Relaxed structures from a DFT study of interstitial vanadium inside the layer in free-standing monolayer 2H-MoSe2

They can include metastable forms and reference structures, such as a clean host or a free molecule. Learned potentials proposed many of the starting structures, and made any amorphous part.

A slab (Mo36Se72V, charge +2, net moment 1 μB), relaxed in r2SCAN+rVV10:
109
Lattice="19.822 0 0 -9.911 17.1663 0 0 0 19" pbc="T T F"
Se -1.644 4.995 7.725
Se -8.11 16.127 7.734
Se 4.763 16.093 7.724
Se 3.341 1.906 7.84
Se 6.627 1.914 7.837
Se 9.912 1.91 7.835
Se 13.208 1.896 7.845
Se 1.668 4.809 7.845
Se 4.974 4.778 7.841
Se 8.27 4.768 7.836
Se 11.566 4.767 7.845
Se 14.874 4.781 7.846
Se 3.318 7.64 7.835
Se 6.616 7.625 7.836
Se 9.917 7.621 7.836
Se 13.213 7.628 7.835
Se -3.321 7.691 7.84
Se 0.024 7.702 7.835
Se -4.95 10.497 7.831
Se -1.655 10.509 7.833
Se 1.642 10.497 7.829
Se 4.954 10.474 7.835
Se 8.261 10.471 7.841
Se 11.567 10.471 7.837
Se -6.574 13.31 7.835
Se -3.3 13.35 7.835
Se -0.017 13.346 7.832
Se 3.254 13.296 7.835
Se 6.581 13.318 7.845
Se 9.931 13.321 7.84
Se -4.903 16.206 7.834
Se -1.654 16.206 7.83
Se 1.59 16.198 7.839
Se 16.532 1.9 7.877
Se 0.045 1.966 7.857
Se 8.232 16.146 7.857
Mo 6.636 0.003 9.499
Mo 9.88 0.003 9.5
Mo 18.272 0.895 9.5
Mo 1.736 2.906 9.499
Mo 4.979 2.864 9.499
Mo 8.272 2.864 9.499
Mo 11.562 2.851 9.5
Mo 14.834 2.88 9.5
Mo -1.607 3.334 9.5
Mo 3.32 5.743 9.499
Mo 6.624 5.725 9.499
Mo 9.913 5.721 9.5
Mo 13.223 5.729 9.5
Mo -3.294 5.791 9.501
Mo 0.001 5.811 9.5
Mo -1.649 8.62 9.5
Mo 1.674 8.615 9.5
Mo 4.965 8.578 9.499
Mo 8.266 8.568 9.499
Mo 11.567 8.572 9.499
Mo 14.848 8.609 9.5
Mo -3.303 11.45 9.499
Mo -0.008 11.449 9.5
Mo 3.288 11.41 9.499
Mo 6.598 11.42 9.499
Mo 9.921 11.423 9.499
Mo 13.227 11.419 9.499
Mo 8.263 14.211 9.499
Mo -8.21 14.264 9.498
Mo -4.942 14.298 9.499
Mo -1.656 14.303 9.499
Mo 1.622 14.285 9.5
Mo 4.88 14.261 9.499
V -9.441 16.896 9.499
Mo 6.221 16.893 9.5
Mo -6.546 17.145 9.498
Mo 3.249 17.124 9.5
Se 16.533 1.899 11.124
Se 0.046 1.965 11.142
Se 8.233 16.145 11.141
Se 3.341 1.906 11.157
Se 6.626 1.914 11.161
Se 9.911 1.91 11.164
Se 13.207 1.896 11.155
Se 1.669 4.809 11.154
Se 4.974 4.777 11.157
Se 8.269 4.768 11.162
Se 11.565 4.767 11.155
Se 14.873 4.781 11.155
Se 3.319 7.64 11.164
Se 6.616 7.625 11.162
Se 9.916 7.622 11.162
Se 13.212 7.629 11.165
Se -3.322 7.692 11.161
Se 0.024 7.702 11.165
Se -4.951 10.497 11.169
Se -1.655 10.51 11.167
Se 1.642 10.497 11.17
Se 4.955 10.474 11.163
Se 8.261 10.471 11.157
Se 11.567 10.472 11.161
Se -6.575 13.311 11.163
Se -0.018 13.346 11.167
Se 3.254 13.296 11.164
Se 6.581 13.318 11.153
Se 9.932 13.321 11.157
Se -3.3 13.35 11.163
Se -4.903 16.206 11.163
Se -1.655 16.206 11.168
Se 1.59 16.198 11.16
Se -1.643 4.995 11.276
Se -8.11 16.127 11.263
Se 4.764 16.093 11.275

A slab (Mo36Se72V, charge +2, net moment 1 μB), relaxed in r2SCAN+rVV10:
109
Lattice="19.822 0 0 -9.911 17.1663 0 0 0 19" pbc="T T F"
Se -4.758 16.131 7.744
Se 4.741 16.11 7.739
Se 6.611 1.911 7.846
Se 9.916 1.922 7.839
Se 13.227 1.907 7.846
Se 0.03 2.057 7.82
Se 4.959 4.765 7.847
Se 8.266 4.776 7.843
Se 11.568 4.774 7.843
Se 14.878 4.755 7.848
Se 1.667 4.95 7.766
Se -1.649 4.962 7.759
Se 6.624 7.631 7.838
Se 9.915 7.635 7.841
Se 13.206 7.632 7.838
Se -3.329 7.678 7.842
Se 0.005 7.721 7.833
Se 3.333 7.674 7.841
Se -4.962 10.497 7.838
Se -1.65 10.503 7.83
Se 1.645 10.5 7.829
Se 4.957 10.484 7.836
Se 8.273 10.5 7.842
Se 11.552 10.505 7.841
Se -6.546 13.334 7.838
Se -3.255 13.314 7.832
Se -0.004 13.339 7.829
Se 3.242 13.3 7.83
Se 6.528 13.306 7.836
Se 8.049 16.113 7.8
Se -8.075 16.176 7.818
Se -1.605 16.205 7.834
Se 1.601 16.201 7.835
Se 16.628 1.837 7.923
Se 3.233 1.855 7.931
Se 9.914 13.423 7.86
Mo 9.911 0.009 9.5
V 1.402 0.703 9.502
Mo 18.469 0.705 9.501
Mo 14.884 2.845 9.5
Mo 4.961 2.858 9.502
Mo 8.266 2.866 9.501
Mo 11.572 2.863 9.5
Mo -1.583 3.238 9.5
Mo 1.626 3.205 9.502
Mo 6.612 5.729 9.501
Mo 9.917 5.729 9.501
Mo 13.224 5.725 9.5
Mo -3.303 5.77 9.5
Mo 0.007 5.837 9.501
Mo 3.315 5.774 9.501
Mo -1.659 8.624 9.5
Mo 1.666 8.624 9.501
Mo 4.983 8.597 9.501
Mo 8.267 8.591 9.501
Mo 11.563 8.593 9.501
Mo 14.842 8.603 9.5
Mo -6.609 11.449 9.501
Mo -3.291 11.43 9.5
Mo -0.002 11.446 9.5
Mo 3.287 11.421 9.501
Mo 6.602 11.431 9.501
Mo 9.913 11.475 9.501
Mo -8.163 14.29 9.502
Mo -4.872 14.28 9.501
Mo -1.629 14.293 9.501
Mo 1.623 14.287 9.5
Mo 4.857 14.264 9.5
Mo 8.149 14.256 9.5
Mo -6.267 16.937 9.502
Mo 6.248 16.893 9.5
Mo -3.239 17.147 9.501
Mo 3.243 17.141 9.5
Se 16.627 1.837 11.077
Se 3.233 1.855 11.073
Se 9.913 13.423 11.142
Se 6.612 1.911 11.157
Se 9.917 1.922 11.162
Se 13.227 1.907 11.154
Se 0.029 2.058 11.183
Se 4.959 4.765 11.156
Se 8.266 4.776 11.159
Se 11.569 4.774 11.157
Se 14.878 4.755 11.152
Se -1.65 4.962 11.242
Se 1.666 4.95 11.237
Se 6.625 7.631 11.164
Se 9.916 7.635 11.161
Se 13.206 7.631 11.163
Se -3.329 7.677 11.158
Se 0.005 7.722 11.168
Se 3.333 7.675 11.161
Se -4.962 10.497 11.163
Se -1.65 10.503 11.171
Se 1.645 10.5 11.172
Se 4.957 10.484 11.165
Se 8.273 10.5 11.16
Se 11.552 10.505 11.16
Se -6.546 13.333 11.164
Se -3.254 13.313 11.169
Se -0.004 13.339 11.171
Se 3.242 13.301 11.171
Se 6.528 13.306 11.165
Se 8.048 16.113 11.201
Se -8.075 16.175 11.186
Se -1.605 16.204 11.167
Se 1.601 16.201 11.166
Se -4.757 16.13 11.258
Se 4.741 16.111 11.261

A slab (Mo36Se72V, charge +2, net moment 3 μB), relaxed in r2SCAN+rVV10:
109
Lattice="19.822 0 0 -9.911 17.1663 0 0 0 19" pbc="T T F"
Se -1.637 4.949 7.733
Se -8.049 16.142 7.711
Se 4.717 16.098 7.718
Se 3.391 1.927 7.831
Se 6.658 1.926 7.831
Se 9.925 1.921 7.827
Se 13.215 1.903 7.834
Se 0.052 1.985 7.837
Se 1.694 4.81 7.833
Se 4.997 4.794 7.832
Se 8.289 4.786 7.826
Se 11.579 4.777 7.832
Se 14.881 4.77 7.835
Se 3.327 7.643 7.824
Se 6.632 7.638 7.826
Se 9.926 7.639 7.829
Se 13.218 7.638 7.825
Se -3.314 7.674 7.83
Se 0.024 7.677 7.828
Se -4.952 10.499 7.824
Se -1.654 10.499 7.823
Se 1.638 10.484 7.82
Se 4.949 10.468 7.827
Se 8.271 10.493 7.829
Se 11.563 10.5 7.829
Se -6.56 13.329 7.825
Se -3.289 13.349 7.829
Se -0.021 13.338 7.823
Se 3.235 13.29 7.823
Se 6.531 13.296 7.821
Se 8.054 16.122 7.797
Se -4.849 16.212 7.811
Se -1.634 16.209 7.819
Se 1.579 16.196 7.825
Se 16.567 1.862 7.887
Se 9.91 13.39 7.853
V 0.786 0.025 9.507
Mo 3.471 0 9.495
Mo 6.669 0.007 9.492
Mo 9.89 0.008 9.49
Mo 18.35 0.758 9.484
Mo 1.757 2.914 9.492
Mo 5.014 2.885 9.492
Mo 8.294 2.884 9.491
Mo 11.575 2.862 9.489
Mo 14.86 2.862 9.488
Mo -1.601 3.246 9.487
Mo 6.644 5.74 9.49
Mo 9.931 5.735 9.489
Mo 13.232 5.734 9.488
Mo -3.288 5.767 9.488
Mo 0.017 5.78 9.489
Mo 3.339 5.753 9.49
Mo -4.965 8.604 9.489
Mo -1.646 8.607 9.489
Mo 1.674 8.6 9.489
Mo 4.974 8.578 9.49
Mo 8.274 8.592 9.489
Mo 11.574 8.593 9.489
Mo -6.597 11.443 9.49
Mo -3.299 11.445 9.49
Mo -0.008 11.439 9.49
Mo 3.279 11.407 9.489
Mo 6.596 11.421 9.489
Mo 9.916 11.458 9.489
Mo 8.16 14.232 9.487
Mo -8.175 14.292 9.493
Mo -4.923 14.316 9.492
Mo -1.647 14.307 9.491
Mo 1.612 14.283 9.49
Mo 4.861 14.254 9.489
Mo 6.197 16.881 9.487
Mo 3.225 17.132 9.49
Se 13.216 1.904 11.144
Se 16.568 1.861 11.086
Se 0.048 1.991 11.143
Se 1.693 4.812 11.148
Se 4.998 4.796 11.149
Se 11.58 4.778 11.146
Se 14.882 4.77 11.141
Se 9.926 7.639 11.15
Se -3.314 7.673 11.147
Se 8.27 10.493 11.149
Se 11.563 10.499 11.15
Se 9.907 13.388 11.127
Se 3.391 1.93 11.155
Se 6.66 1.927 11.153
Se 9.926 1.921 11.154
Se 8.29 4.787 11.154
Se -1.638 4.948 11.242
Se 3.327 7.644 11.156
Se 6.632 7.638 11.153
Se 13.218 7.637 11.152
Se 0.024 7.677 11.15
Se -4.951 10.497 11.154
Se -1.654 10.498 11.156
Se 1.638 10.483 11.159
Se 4.949 10.469 11.152
Se -6.559 13.325 11.158
Se -3.288 13.347 11.153
Se -0.02 13.337 11.157
Se 3.236 13.29 11.156
Se 6.532 13.297 11.155
Se 8.064 16.123 11.174
Se -4.845 16.21 11.175
Se -1.632 16.209 11.163
Se 1.581 16.196 11.155
Se -8.041 16.134 11.289
Se 4.72 16.098 11.259

A slab (Mo36Se72V, charge +2, net moment 3 μB), relaxed in r2SCAN+rVV10:
109
Lattice="19.822 0 0 -9.911 17.1663 0 0 0 19" pbc="T T F"
Se 4.771 16.113 7.743
Se 6.601 1.91 7.845
Se 9.917 1.919 7.837
Se 13.231 1.905 7.846
Se 0.024 2.132 7.818
Se 4.955 4.769 7.847
Se 8.261 4.769 7.843
Se 11.57 4.771 7.843
Se 14.883 4.757 7.844
Se -1.655 4.99 7.758
Se 1.667 4.986 7.759
Se 6.62 7.63 7.836
Se 9.917 7.626 7.838
Se 13.208 7.626 7.84
Se -3.328 7.692 7.839
Se 0.006 7.742 7.83
Se 3.332 7.69 7.837
Se -4.953 10.494 7.832
Se -1.649 10.515 7.828
Se 1.647 10.515 7.828
Se 4.955 10.487 7.833
Se 8.261 10.481 7.84
Se 11.563 10.489 7.836
Se -6.553 13.319 7.832
Se -3.26 13.321 7.832
Se -0.002 13.349 7.828
Se 3.251 13.31 7.83
Se 6.541 13.307 7.829
Se -4.787 16.129 7.75
Se 8.113 16.121 7.824
Se -1.617 16.207 7.834
Se 1.609 16.207 7.836
Se 16.63 1.844 7.921
Se 3.22 1.859 7.925
Se 9.909 13.36 7.858
Se -8.156 16.173 7.868
Mo 9.909 0.01 9.5
Mo 18.496 0.741 9.501
V 1.366 0.769 9.501
Mo 4.949 2.859 9.5
Mo 8.263 2.859 9.5
Mo 11.573 2.861 9.5
Mo 14.883 2.851 9.5
Mo -1.599 3.267 9.5
Mo 1.644 3.253 9.5
Mo 6.608 5.728 9.5
Mo 9.915 5.722 9.5
Mo 13.23 5.717 9.5
Mo -3.31 5.789 9.5
Mo 3.315 5.794 9.5
Mo 0.006 5.862 9.5
Mo -1.657 8.637 9.5
Mo 1.667 8.64 9.5
Mo 4.979 8.602 9.5
Mo 8.267 8.575 9.5
Mo 11.563 8.585 9.5
Mo 14.846 8.607 9.5
Mo -6.595 11.427 9.5
Mo -3.292 11.437 9.5
Mo 3.291 11.428 9.5
Mo 6.593 11.426 9.5
Mo 9.911 11.43 9.5
Mo -0.002 11.457 9.5
Mo -8.184 14.238 9.5
Mo 8.172 14.218 9.5
Mo -4.883 14.278 9.5
Mo -1.63 14.296 9.5
Mo 1.628 14.295 9.5
Mo 4.871 14.266 9.5
Mo -6.301 16.944 9.5
Mo 6.28 16.899 9.5
Mo -3.256 17.147 9.5
Mo 3.259 17.14 9.5
Se 16.629 1.844 11.079
Se 3.22 1.859 11.075
Se 9.909 13.359 11.142
Se -8.156 16.172 11.133
Se 6.602 1.91 11.155
Se 9.917 1.919 11.163
Se 13.231 1.905 11.154
Se 0.024 2.132 11.184
Se 4.955 4.769 11.153
Se 8.261 4.769 11.157
Se 11.57 4.77 11.157
Se 14.883 4.757 11.156
Se -1.655 4.991 11.242
Se 1.667 4.986 11.242
Se 6.62 7.63 11.164
Se 9.917 7.626 11.161
Se 13.208 7.626 11.16
Se -3.328 7.692 11.161
Se 0.006 7.742 11.17
Se 3.332 7.69 11.163
Se -4.953 10.494 11.168
Se -1.649 10.515 11.171
Se 1.647 10.515 11.172
Se 4.955 10.487 11.167
Se 8.261 10.481 11.16
Se 11.563 10.489 11.164
Se -6.552 13.319 11.168
Se -3.26 13.321 11.168
Se -0.002 13.349 11.171
Se 3.251 13.31 11.169
Se 6.541 13.307 11.171
Se -4.787 16.129 11.25
Se 8.113 16.121 11.177
Se -1.617 16.207 11.165
Se 1.609 16.207 11.164
Se 4.77 16.113 11.257

A slab (Mo36Se72V, charge +2, net moment 1 μB), relaxed in r2SCAN+rVV10:
109
Lattice="19.822 0 0 -9.911 17.1663 0 0 0 19" pbc="T T F"
Se 0 2.104 7.726
Se -6.437 13.252 7.726
Se 6.437 13.252 7.726
Se 3.308 1.927 7.844
Se 6.615 1.911 7.844
Se 9.911 1.909 7.837
Se 13.207 1.911 7.844
Se 16.514 1.927 7.844
Se -1.671 4.822 7.839
Se 1.671 4.822 7.839
Se 4.965 4.772 7.837
Se 8.261 4.767 7.837
Se 11.561 4.767 7.838
Se 14.858 4.772 7.837
Se -3.297 7.633 7.832
Se 0 7.641 7.834
Se 3.297 7.633 7.832
Se 6.608 7.619 7.837
Se 9.911 7.62 7.843
Se 13.214 7.619 7.837
Se -4.918 10.446 7.839
Se 4.918 10.446 7.839
Se -1.641 10.484 7.834
Se 1.642 10.484 7.834
Se 8.243 10.476 7.844
Se 11.579 10.476 7.844
Se -3.247 13.34 7.838
Se 0 13.343 7.832
Se 3.247 13.34 7.839
Se -4.935 16.205 7.844
Se -1.643 16.218 7.837
Se 1.644 16.218 7.837
Se 4.935 16.205 7.844
Se 9.911 13.342 7.881
Se -8.251 16.217 7.881
Se 8.252 16.217 7.881
Mo 3.351 0.027 9.5
Mo 9.911 0.003 9.5
Mo 16.471 0.027 9.5
Mo 0 0.429 9.5
Mo -1.647 2.924 9.5
Mo 1.647 2.924 9.5
Mo 4.959 2.872 9.5
Mo 8.267 2.865 9.5
Mo 11.556 2.865 9.5
Mo 14.863 2.871 9.5
Mo 0 5.749 9.5
Mo 3.322 5.745 9.5
Mo 6.611 5.719 9.5
Mo 9.911 5.713 9.5
Mo 13.211 5.719 9.5
Mo 16.5 5.745 9.5
Mo -1.647 8.585 9.5
Mo 1.648 8.585 9.5
Mo 4.944 8.555 9.5
Mo 8.252 8.574 9.5
Mo 11.571 8.574 9.5
Mo 14.878 8.555 9.5
Mo -6.55 11.416 9.5
Mo -3.28 11.43 9.5
Mo 0 11.439 9.5
Mo 3.28 11.43 9.5
Mo 6.551 11.416 9.5
Mo 9.911 11.388 9.5
Mo -7.887 14.09 9.5
Mo 7.887 14.09 9.5
Mo -4.903 14.269 9.5
Mo -1.622 14.308 9.5
Mo 1.622 14.308 9.5
Mo 4.903 14.269 9.5
V 9.911 15.258 9.5
Mo -3.292 17.163 9.5
Mo 3.293 17.163 9.5
Se 9.911 13.342 11.119
Se -8.251 16.217 11.119
Se 8.252 16.216 11.119
Se 3.308 1.927 11.156
Se 6.615 1.911 11.156
Se 9.911 1.909 11.163
Se 13.207 1.911 11.156
Se 16.515 1.927 11.156
Se -1.671 4.822 11.161
Se 1.671 4.822 11.161
Se 4.965 4.772 11.163
Se 8.261 4.767 11.162
Se 11.561 4.767 11.162
Se 14.858 4.772 11.163
Se -3.297 7.633 11.168
Se 0 7.641 11.166
Se 3.297 7.633 11.168
Se 6.608 7.619 11.163
Se 9.911 7.62 11.156
Se 13.214 7.619 11.163
Se -4.918 10.446 11.161
Se 4.918 10.446 11.161
Se -1.641 10.484 11.166
Se 1.642 10.484 11.166
Se 8.243 10.476 11.156
Se 11.579 10.476 11.155
Se -3.247 13.34 11.161
Se 0 13.343 11.168
Se 3.247 13.34 11.161
Se -4.935 16.205 11.156
Se -1.643 16.218 11.163
Se 1.644 16.218 11.163
Se 4.936 16.205 11.156
Se 0 2.104 11.274
Se -6.437 13.252 11.274
Se 6.437 13.252 11.274

A slab (Mo36Se72V, net moment 1 μB), relaxed in r2SCAN+rVV10:
109
Lattice="19.822 0 0 -9.911 17.1663 0 0 0 19" pbc="T T F"
Se 0.001 2.117 7.731
Se -6.425 13.246 7.73
Se 6.424 13.246 7.728
Se 3.305 1.93 7.849
Se 9.912 1.911 7.845
Se 16.52 1.93 7.848
Se -1.666 4.832 7.841
Se 1.668 4.831 7.841
Se 4.963 4.775 7.843
Se 8.263 4.765 7.844
Se 11.56 4.766 7.844
Se 14.86 4.775 7.843
Se -3.296 7.634 7.837
Se 0 7.648 7.838
Se 3.297 7.633 7.836
Se 6.605 7.619 7.842
Se 9.912 7.627 7.849
Se 13.219 7.619 7.842
Se -4.908 10.446 7.842
Se 4.909 10.446 7.841
Se -1.635 10.481 7.839
Se 1.636 10.481 7.838
Se 8.24 10.479 7.846
Se 11.584 10.48 7.848
Se -3.242 13.334 7.843
Se 0 13.343 7.838
Se 3.241 13.333 7.841
Se -4.935 16.202 7.849
Se -1.641 16.215 7.844
Se 1.642 16.215 7.844
Se 4.937 16.201 7.849
Se 6.61 1.908 7.851
Se 13.214 1.908 7.851
Se 9.911 13.346 7.885
Se -8.252 16.217 7.889
Se 8.255 16.217 7.888
Mo 3.351 0.026 9.501
Mo 9.912 0.005 9.504
Mo 16.475 0.027 9.501
Mo 0.001 0.436 9.499
Mo -1.638 2.939 9.502
Mo 1.641 2.938 9.502
Mo 4.956 2.876 9.503
Mo 8.263 2.862 9.504
Mo 11.561 2.863 9.504
Mo 14.868 2.876 9.503
Mo -3.317 5.748 9.503
Mo 3.318 5.748 9.503
Mo 6.613 5.719 9.502
Mo 9.912 5.718 9.503
Mo 13.211 5.719 9.503
Mo 0.001 5.763 9.503
Mo -4.939 8.558 9.503
Mo -1.647 8.586 9.504
Mo 1.648 8.586 9.504
Mo 4.94 8.558 9.502
Mo 8.246 8.575 9.501
Mo 11.577 8.575 9.501
Mo -6.534 11.416 9.501
Mo -3.269 11.424 9.504
Mo 0 11.439 9.504
Mo 3.269 11.424 9.503
Mo 6.537 11.415 9.5
Mo 9.911 11.393 9.499
Mo -7.881 14.087 9.5
Mo 7.88 14.088 9.497
Mo -4.895 14.257 9.502
Mo -1.622 14.304 9.504
Mo 1.623 14.304 9.504
Mo 4.894 14.254 9.501
V 9.911 15.258 9.499
Mo -3.289 17.158 9.503
Mo 3.291 17.158 9.503
Se 9.909 13.346 11.111
Se -8.254 16.216 11.112
Se 8.254 16.214 11.111
Se 3.304 1.929 11.155
Se 6.609 1.908 11.155
Se 9.912 1.911 11.163
Se 13.215 1.908 11.155
Se 16.521 1.929 11.155
Se -1.666 4.83 11.164
Se 1.668 4.83 11.163
Se 4.963 4.775 11.162
Se 8.263 4.766 11.162
Se 11.56 4.766 11.162
Se 14.86 4.775 11.163
Se -3.296 7.633 11.17
Se 0.001 7.648 11.169
Se 3.298 7.633 11.169
Se 6.606 7.62 11.162
Se 9.912 7.628 11.153
Se 13.217 7.62 11.162
Se -4.91 10.446 11.164
Se 4.912 10.446 11.162
Se -1.636 10.481 11.169
Se 1.637 10.481 11.169
Se 8.241 10.48 11.154
Se 11.582 10.481 11.153
Se -3.244 13.334 11.164
Se 0 13.343 11.171
Se 3.244 13.333 11.164
Se -4.936 16.201 11.156
Se -1.642 16.215 11.164
Se 1.643 16.215 11.164
Se 4.939 16.2 11.154
Se 0.001 2.115 11.271
Se -6.428 13.247 11.272
Se 6.428 13.246 11.27

A slab (Mo36Se72V, net moment 1 μB), relaxed in r2SCAN+rVV10:
109
Lattice="19.822 0 0 -9.911 17.1663 0 0 0 19" pbc="T T F"
Se -1.659 4.979 7.738
Se -8.066 16.102 7.72
Se 4.771 16.115 7.738
Se 3.323 1.897 7.847
Se 6.62 1.91 7.841
Se 9.904 1.91 7.841
Se 13.201 1.902 7.849
Se 4.96 4.77 7.848
Se 8.261 4.772 7.842
Se 11.561 4.77 7.847
Se 14.865 4.784 7.848
Se 3.313 7.637 7.84
Se 6.612 7.627 7.842
Se 9.909 7.628 7.841
Se 13.209 7.636 7.841
Se -3.319 7.69 7.839
Se 0.018 7.688 7.839
Se -4.944 10.493 7.833
Se -1.648 10.506 7.836
Se 1.648 10.494 7.834
Se 4.954 10.48 7.84
Se 8.261 10.488 7.848
Se 11.568 10.48 7.841
Se -6.558 13.303 7.838
Se -3.285 13.342 7.836
Se -0.01 13.342 7.836
Se 3.263 13.307 7.839
Se 9.93 13.342 7.847
Se -4.887 16.196 7.838
Se -1.647 16.204 7.833
Se 1.593 16.197 7.839
Se 16.529 1.902 7.886
Se -0.02 1.954 7.888
Se 1.656 4.791 7.851
Se 6.59 13.338 7.851
Se 8.208 16.208 7.888
Mo 9.885 -0.001 9.5
V 18.222 0.925 9.501
Mo 1.698 2.883 9.501
Mo 4.969 2.854 9.501
Mo 8.262 2.867 9.501
Mo 11.553 2.856 9.5
Mo 14.834 2.881 9.501
Mo -1.64 3.293 9.501
Mo 3.308 5.739 9.501
Mo 6.612 5.723 9.501
Mo 9.909 5.724 9.501
Mo 13.214 5.735 9.5
Mo -3.306 5.8 9.501
Mo -0.005 5.799 9.501
Mo -4.967 8.608 9.5
Mo -1.649 8.617 9.501
Mo 1.667 8.608 9.501
Mo 4.961 8.58 9.501
Mo 8.261 8.579 9.501
Mo 11.56 8.58 9.5
Mo -6.587 11.416 9.5
Mo -3.296 11.445 9.5
Mo -0.001 11.446 9.501
Mo 3.291 11.42 9.501
Mo 6.595 11.433 9.501
Mo 9.925 11.437 9.5
Mo -8.186 14.259 9.5
Mo -4.921 14.286 9.5
Mo -1.647 14.3 9.5
Mo 1.625 14.287 9.501
Mo 4.887 14.272 9.501
Mo 8.263 14.255 9.501
Mo -9.484 16.921 9.5
Mo 6.241 16.941 9.501
Mo -6.53 17.127 9.5
Mo 3.236 17.131 9.501
Mo -3.268 17.164 9.5
Se 16.528 1.903 11.116
Se -0.021 1.955 11.114
Se 8.207 16.208 11.114
Se 3.323 1.896 11.154
Se 6.62 1.909 11.16
Se 9.904 1.91 11.16
Se 13.201 1.902 11.153
Se 1.656 4.791 11.151
Se 4.96 4.769 11.154
Se 8.261 4.772 11.16
Se 11.561 4.771 11.154
Se 14.865 4.785 11.153
Se 3.313 7.637 11.162
Se 6.612 7.627 11.159
Se 9.909 7.628 11.16
Se 13.209 7.636 11.16
Se -3.319 7.69 11.162
Se 0.018 7.688 11.163
Se -4.945 10.493 11.167
Se -1.648 10.506 11.165
Se 1.648 10.494 11.167
Se 4.954 10.48 11.161
Se 8.261 10.488 11.153
Se 11.568 10.48 11.16
Se -6.558 13.303 11.162
Se -3.285 13.342 11.165
Se -0.011 13.343 11.165
Se 3.263 13.307 11.163
Se 6.591 13.338 11.151
Se 9.931 13.342 11.153
Se -4.888 16.196 11.162
Se -1.647 16.204 11.167
Se 1.593 16.197 11.162
Se -1.659 4.979 11.264
Se -8.066 16.102 11.28
Se 4.77 16.115 11.264

A slab (Mo36Se72V, charge +1), relaxed in r2SCAN+rVV10:
109
Lattice="19.822 0 0 -9.911 17.1663 0 0 0 19" pbc="T T F"
Se 0.001 2.105 7.729
Se -6.435 13.253 7.729
Se 6.438 13.253 7.729
Se 3.312 1.928 7.846
Se 6.615 1.911 7.845
Se 9.912 1.912 7.839
Se 13.209 1.911 7.845
Se 16.513 1.928 7.846
Se -1.668 4.822 7.84
Se 1.67 4.822 7.84
Se 4.966 4.776 7.838
Se 8.264 4.766 7.839
Se 11.56 4.766 7.839
Se 14.858 4.776 7.838
Se -3.297 7.633 7.834
Se 0.001 7.643 7.836
Se 3.3 7.633 7.834
Se 6.607 7.618 7.839
Se 9.912 7.622 7.845
Se 13.217 7.618 7.839
Se -4.917 10.449 7.84
Se 4.919 10.449 7.84
Se -1.639 10.484 7.836
Se 1.641 10.484 7.836
Se 8.246 10.474 7.847
Se 11.578 10.474 7.846
Se -3.248 13.34 7.84
Se 0.001 13.346 7.834
Se 3.25 13.34 7.84
Se -4.933 16.208 7.846
Se -1.64 16.217 7.838
Se 1.642 16.217 7.838
Se 4.936 16.208 7.847
Se 9.912 13.343 7.882
Se -8.251 16.217 7.882
Se 8.253 16.217 7.882
Mo 3.35 0.026 9.5
Mo 9.912 0.007 9.5
Mo 16.475 0.026 9.5
Mo 0.001 0.428 9.5
Mo -1.649 2.924 9.5
Mo 1.651 2.924 9.5
Mo 4.961 2.875 9.5
Mo 8.265 2.864 9.5
Mo 11.559 2.864 9.5
Mo 14.863 2.875 9.5
Mo -3.317 5.744 9.5
Mo 3.32 5.744 9.5
Mo 6.615 5.719 9.5
Mo 9.912 5.717 9.5
Mo 13.209 5.718 9.5
Mo 0.001 5.752 9.5
Mo -4.943 8.559 9.5
Mo -1.648 8.585 9.5
Mo 1.65 8.585 9.5
Mo 4.945 8.559 9.5
Mo 8.25 8.573 9.5
Mo 11.574 8.572 9.5
Mo -6.551 11.415 9.5
Mo -3.277 11.43 9.5
Mo 0.001 11.441 9.5
Mo 3.279 11.43 9.5
Mo 6.554 11.415 9.5
Mo 9.913 11.393 9.5
Mo -7.887 14.091 9.5
Mo 7.89 14.092 9.5
Mo -4.901 14.272 9.5
Mo -1.624 14.308 9.5
Mo 1.627 14.308 9.5
Mo 4.903 14.272 9.5
V 9.912 15.259 9.5
Mo -3.288 17.163 9.5
Mo 3.29 17.163 9.5
Se 9.912 13.343 11.118
Se -8.25 16.217 11.118
Se 8.253 16.217 11.118
Se 3.312 1.928 11.153
Se 6.615 1.911 11.155
Se 9.912 1.912 11.161
Se 13.209 1.911 11.155
Se 16.513 1.928 11.153
Se -1.668 4.822 11.16
Se 1.67 4.822 11.16
Se 4.966 4.776 11.161
Se 8.264 4.766 11.161
Se 11.56 4.766 11.161
Se 14.858 4.776 11.161
Se -3.297 7.633 11.166
Se 0.001 7.643 11.164
Se 3.3 7.633 11.166
Se 6.607 7.618 11.161
Se 9.912 7.622 11.155
Se 13.218 7.618 11.161
Se -4.917 10.449 11.16
Se 4.919 10.449 11.16
Se -1.639 10.484 11.164
Se 1.641 10.484 11.164
Se 8.246 10.474 11.154
Se 11.579 10.474 11.154
Se -3.248 13.34 11.16
Se 0.001 13.346 11.166
Se 3.25 13.34 11.16
Se -4.933 16.208 11.153
Se -1.64 16.217 11.161
Se 1.642 16.217 11.161
Se 4.935 16.209 11.153
Se 0.001 2.105 11.271
Se -6.435 13.253 11.271
Se 6.437 13.253 11.271
